Relaxed point defects in SbAgS2 (Pnma)

Each is one defect in a periodic cell, named by the atoms that it adds and removes. Nearby atoms may have rearranged, and its site needn't be the most stable one. Unless it was free, the lattice is the bulk crystal's, which may come from another functional.

Pd in place of one Ag atom (Ag15PdS32Sb16, charge +1), loosely relaxed in r2SCAN+rVV10:
64
Lattice="0 7.5267 -6.7246 0 -7.5267 -6.7246 -15.8293 0 0" pbc="T T T"
Sb -13.141 -0.993 -10.787
S -6.563 -0.94 -10.77
Sb -13.085 2.747 -10.778
S -6.512 2.815 -10.777
Ag -10.374 -0.901 -10.605
S -1.505 -0.945 -10.581
S -1.499 2.818 -10.578
Pd -10.523 3.174 -10.493
S -14.335 -2.855 -9.586
S -14.307 0.892 -9.595
Ag -5.403 -2.819 -9.541
Ag -5.396 0.923 -9.536
S -9.654 1.22 -9.49
S -9.284 -2.766 -9.366
Sb -2.693 -2.826 -9.399
Sb -2.687 0.936 -9.395
S -1.429 -6.596 -7.423
Sb -10.619 -2.783 -7.415
S -1.411 -2.824 -7.424
S -1.41 0.934 -7.419
Sb -10.554 4.722 -7.445
S -1.408 4.708 -7.415
Sb -10.638 -6.57 -7.349
Ag -13.327 -2.814 -7.278
Sb -10.734 1.017 -7.335
Ag -13.292 4.725 -7.276
Ag -13.338 -6.621 -7.249
S -6.428 -6.581 -7.218
S -6.423 -2.824 -7.217
Ag -13.441 0.92 -7.243
S -6.425 0.942 -7.223
S -6.396 4.705 -7.21
S -9.414 -0.862 -6.287
Ag -2.517 -4.706 -6.168
S -9.485 -4.641 -6.156
Ag -2.533 -0.951 -6.166
Ag -2.525 2.817 -6.176
S -9.424 2.855 -6.224
S -9.382 6.608 -6.229
Ag -2.546 6.58 -6.166
S -14.393 -4.707 -6.006
Sb -5.236 -4.705 -6.031
S -14.461 -0.98 -5.983
Sb -5.247 -0.942 -6.03
Sb -5.236 2.815 -6.011
S -14.393 2.854 -5.988
S -14.457 6.562 -6.01
Sb -5.254 6.597 -6.005
Sb -13.125 -0.996 -4.05
S -6.537 -0.951 -4.061
S -6.536 2.817 -4.051
Sb -13.105 2.805 -4.017
Ag -10.349 -1.181 -3.9
S -1.497 -0.947 -3.855
Ag -10.346 2.832 -3.853
S -1.506 2.818 -3.856
S -14.278 -2.895 -2.866
S -14.284 0.898 -2.861
Ag -5.384 -2.822 -2.814
Ag -5.41 0.929 -2.81
S -9.086 -2.905 -2.659
Sb -2.68 -2.826 -2.667
S -9.409 0.837 -2.655
Sb -2.697 0.933 -2.679

Pd in place of one Ag atom (Ag15PdS32Sb16, atomic moments summing to 0.8 μB), loosely relaxed in r2SCAN+rVV10:
64
Lattice="0 7.5267 -6.7246 0 -7.5267 -6.7246 -15.8293 0 0" pbc="T T T"
Sb -13.141 -0.963 -10.778
S -6.541 -0.942 -10.769
Sb -13.066 2.802 -10.752
S -6.508 2.819 -10.782
Ag -10.403 -0.929 -10.591
S -1.504 -0.949 -10.583
S -1.502 2.816 -10.579
Pd -10.511 3.134 -10.55
S -14.325 -2.843 -9.58
S -14.313 0.912 -9.595
Ag -5.388 -2.827 -9.539
Ag -5.385 0.932 -9.536
S -9.567 1.165 -9.493
S -9.3 -2.806 -9.355
Sb -2.684 -2.83 -9.393
Sb -2.681 0.933 -9.391
Sb -10.562 4.717 -7.47
S -1.406 -6.592 -7.425
Sb -10.61 -2.808 -7.39
S -1.406 -2.823 -7.421
S -1.402 0.935 -7.418
Sb -10.703 0.996 -7.402
S -1.411 4.703 -7.413
Sb -10.635 -6.576 -7.339
Ag -13.316 -2.829 -7.264
Ag -13.411 0.917 -7.251
Ag -13.276 4.727 -7.283
Ag -13.333 -6.596 -7.234
S -6.432 -6.577 -7.217
S -6.422 -2.822 -7.219
S -6.431 0.945 -7.226
S -6.403 4.71 -7.211
S -9.423 -0.879 -6.281
Ag -2.525 -4.709 -6.174
Ag -2.541 -0.945 -6.173
S -9.455 2.843 -6.23
Ag -2.532 2.814 -6.173
S -9.41 6.601 -6.205
Ag -2.546 6.588 -6.173
S -9.466 -4.668 -6.143
S -14.406 -4.7 -5.975
Sb -5.233 -4.704 -6.032
S -14.454 -0.97 -5.986
Sb -5.247 -0.937 -6.033
Sb -5.241 2.817 -6.021
S -14.395 2.852 -6.002
S -14.448 6.565 -6.009
Sb -5.249 6.602 -6.01
S -6.532 -0.946 -4.064
S -6.532 2.818 -4.056
Sb -13.141 -0.991 -4.034
Sb -13.112 2.815 -4.029
Ag -10.395 -1.163 -3.917
S -1.507 -0.944 -3.856
Ag -10.381 2.819 -3.866
S -1.503 2.812 -3.855
S -14.333 -2.851 -2.857
S -14.286 0.919 -2.852
Ag -5.381 -2.819 -2.816
Ag -5.402 0.932 -2.81
Sb -2.682 -2.828 -2.665
Sb -2.693 0.934 -2.667
S -9.116 -2.891 -2.645
S -9.424 0.845 -2.644

Pd in place of one Ag atom (Ag31PdS64Sb32, charge -1), relaxed in r2SCAN+rVV10:
128
Lattice="0 15.0535 0 0 7.5267 -13.4493 -15.8293 0 0" pbc="T T T"
S -9.419 17.869 -12.96
Ag -2.504 10.342 -12.893
S -9.412 14.126 -12.941
Ag -2.515 14.096 -12.896
Ag -2.522 17.867 -12.898
S -9.41 21.617 -12.945
Ag -2.515 21.631 -12.897
S -9.523 10.346 -12.761
S -14.363 10.357 -12.694
Sb -5.213 10.354 -12.747
S -14.435 14.14 -12.737
Sb -5.221 14.115 -12.745
S -14.423 17.883 -12.745
Sb -5.226 17.88 -12.742
S -14.43 21.627 -12.738
Sb -5.222 21.644 -12.747
Sb -13.15 6.588 -10.756
S -6.506 6.57 -10.779
S -6.486 10.34 -10.775
Sb -13.153 14.104 -10.757
S -6.506 14.107 -10.778
Sb -13.133 17.871 -10.776
S -6.519 17.866 -10.779
Sb -13.006 10.353 -10.749
Ag -10.446 6.615 -10.622
S -1.498 6.584 -10.57
S -1.488 10.355 -10.565
Ag -10.449 14.116 -10.619
S -1.499 14.127 -10.569
Ag -10.431 17.891 -10.628
S -1.499 17.882 -10.571
Pd -10.531 10.366 -10.543
S -14.337 8.423 -9.603
S -14.343 12.265 -9.605
S -14.317 16.011 -9.58
S -14.316 19.728 -9.582
Ag -5.375 8.442 -9.53
S -9.271 8.524 -9.471
S -9.269 12.194 -9.476
Ag -5.374 12.222 -9.53
Ag -5.383 15.982 -9.529
Ag -5.382 19.736 -9.53
Sb -2.671 8.468 -9.381
Sb -2.671 12.236 -9.381
S -9.308 16 -9.377
Sb -2.679 16 -9.38
S -9.308 19.77 -9.381
Sb -2.679 19.758 -9.382
Sb -10.603 12.197 -7.555
Sb -10.602 8.493 -7.546
Sb -10.59 4.698 -7.406
S -1.394 4.698 -7.413
S -1.393 8.46 -7.408
S -1.396 12.229 -7.406
Sb -10.587 15.99 -7.4
S -1.388 15.99 -7.415
Ag -13.291 4.696 -7.259
Ag -13.308 8.452 -7.294
Ag -13.31 12.269 -7.299
Ag -13.287 16.02 -7.258
S -6.407 4.706 -7.206
S -6.416 8.47 -7.212
S -6.414 12.242 -7.211
S -6.409 16.004 -7.207
S -9.438 6.574 -6.258
S -9.452 10.345 -6.3
Ag -2.532 6.574 -6.173
Ag -2.53 10.337 -6.174
S -9.445 14.109 -6.248
Ag -2.532 14.108 -6.172
S -9.412 17.872 -6.211
Ag -2.521 17.862 -6.169
S -14.42 6.577 -6.013
Sb -5.235 6.589 -6.019
S -14.408 10.355 -6.047
Sb -5.236 10.353 -6.029
S -14.419 14.13 -6.011
Sb -5.234 14.119 -6.019
S -14.443 17.879 -6.001
Sb -5.226 17.879 -6.018
Sb -13.12 6.574 -4.056
S -6.519 6.575 -4.051
Sb -13.124 10.346 -4.08
S -6.519 10.339 -4.059
Sb -13.122 14.117 -4.051
Sb -13.137 2.82 -4.047
S -6.51 2.812 -4.05
Ag -10.415 10.366 -3.951
S -6.516 14.105 -4.049
Ag -10.43 2.837 -3.885
Ag -10.403 6.564 -3.915
Ag -10.41 14.163 -3.905
S -1.505 2.829 -3.841
S -1.505 6.589 -3.847
S -1.502 10.355 -3.849
S -1.505 14.12 -3.846
S -14.303 4.7 -2.851
S -14.294 8.463 -2.876
S -14.296 12.221 -2.874
Ag -5.382 4.688 -2.805
Ag -5.384 8.453 -2.814
Ag -5.383 12.212 -2.814
S -14.304 15.988 -2.85
Ag -5.38 15.978 -2.805
S -9.315 8.473 -2.674
Sb -2.68 8.47 -2.659
S -9.309 12.241 -2.674
Sb -2.678 12.233 -2.657
S -9.307 4.695 -2.602
Sb -2.677 4.707 -2.646
S -9.307 16.021 -2.603
Sb -2.675 15.997 -2.645
S -1.374 0.935 -0.687
S -1.373 4.7 -0.691
Sb -10.594 8.46 -0.698
S -1.39 8.462 -0.693
Sb -10.59 12.232 -0.7
S -1.386 12.226 -0.693
Sb -10.6 0.953 -0.63
Sb -10.601 4.69 -0.629
S -6.403 0.949 -0.479
Ag -13.302 0.954 -0.513
Ag -13.304 4.719 -0.512
S -6.404 4.708 -0.479
Ag -13.292 8.477 -0.539
S -6.4 8.473 -0.484
Ag -13.286 12.245 -0.54
S -6.401 12.235 -0.486
